Relaxed structures from a DFT study of gaseous PtMe(cod); name: (1,5-cyclooctadiene)(methyl)platinum

They can include metastable forms and fragments. An ion may have rearranged or come apart. Learned potentials proposed many of the starting structures.

The neutral form of PtMe(cod) (9 C, 15 H and 1 Pt atoms, doublet), relaxed in ωB97X-D3(BJ):
25
pbc="F F F"
Pt -1.344 -0.282 -0.49
C -2.138 -0.286 -2.399
H -2.359 -1.324 -2.71
H -3.095 0.265 -2.427
H -1.476 0.154 -3.167
C -0.105 1.645 1.47
C 0.994 1.613 0.386
C 0.575 0.896 -0.884
C 0.791 -0.45 -1.14
C 1.431 -1.443 -0.194
C 0.993 -1.3 1.278
C -0.472 -0.92 1.442
C -0.942 0.385 1.558
H 0.347 1.871 2.453
H -0.794 2.476 1.252
H 1.262 2.65 0.131
H 1.913 1.156 0.779
H 0.294 1.526 -1.734
H 0.709 -0.781 -2.18
H 2.532 -1.377 -0.268
H 1.161 -2.449 -0.551
H 1.623 -0.567 1.802
H 1.168 -2.259 1.789
H -1.137 -1.719 1.791
H -1.931 0.522 2.012

The cation of PtMe(cod) (9 C, 15 H and 1 Pt atoms, charge +1, singlet), relaxed in ωB97X-D3(BJ):
25
pbc="F F F"
Pt -1.251 -0.243 -0.668
C -1.679 -0.13 -2.63
H -1.984 -1.144 -2.948
H -2.546 0.556 -2.69
H -0.895 0.235 -3.308
C -0.276 1.588 1.515
C 0.853 1.603 0.463
C 0.505 0.874 -0.828
C 0.778 -0.513 -1.067
C 1.371 -1.483 -0.074
C 0.858 -1.326 1.371
C -0.614 -0.967 1.454
C -1.1 0.317 1.547
H 0.146 1.776 2.517
H -0.964 2.424 1.316
H 1.087 2.648 0.216
H 1.78 1.172 0.868
H 0.418 1.502 -1.721
H 0.894 -0.81 -2.116
H 2.47 -1.38 -0.105
H 1.154 -2.498 -0.441
H 1.444 -0.575 1.917
H 1.015 -2.276 1.902
H -1.315 -1.787 1.658
H -2.148 0.437 1.854

The anion of PtMe(cod) (9 C, 15 H and 1 Pt atoms, charge -1, singlet), relaxed in ωB97X-D3(BJ):
25
pbc="F F F"
Pt -1.683 -0.463 -0.383
C -2.699 -0.671 -2.208
H -2.621 -1.732 -2.529
H -3.783 -0.445 -2.143
H -2.279 -0.06 -3.033
C -0.191 1.755 1.206
C 1.259 1.676 0.695
C 1.39 1.181 -0.722
C 1.437 -0.088 -1.145
C 1.431 -1.378 -0.364
C 0.917 -1.381 1.084
C -0.517 -0.889 1.299
C -0.984 0.462 1.33
H -0.156 2.243 2.202
H -0.76 2.442 0.552
H 1.689 2.693 0.748
H 1.858 1.063 1.382
H 1.349 1.956 -1.499
H 1.462 -0.234 -2.233
H 2.457 -1.801 -0.383
H 0.799 -2.078 -0.934
H 1.628 -0.859 1.747
H 0.951 -2.436 1.412
H -1.086 -1.576 1.944
H -1.865 0.62 1.975
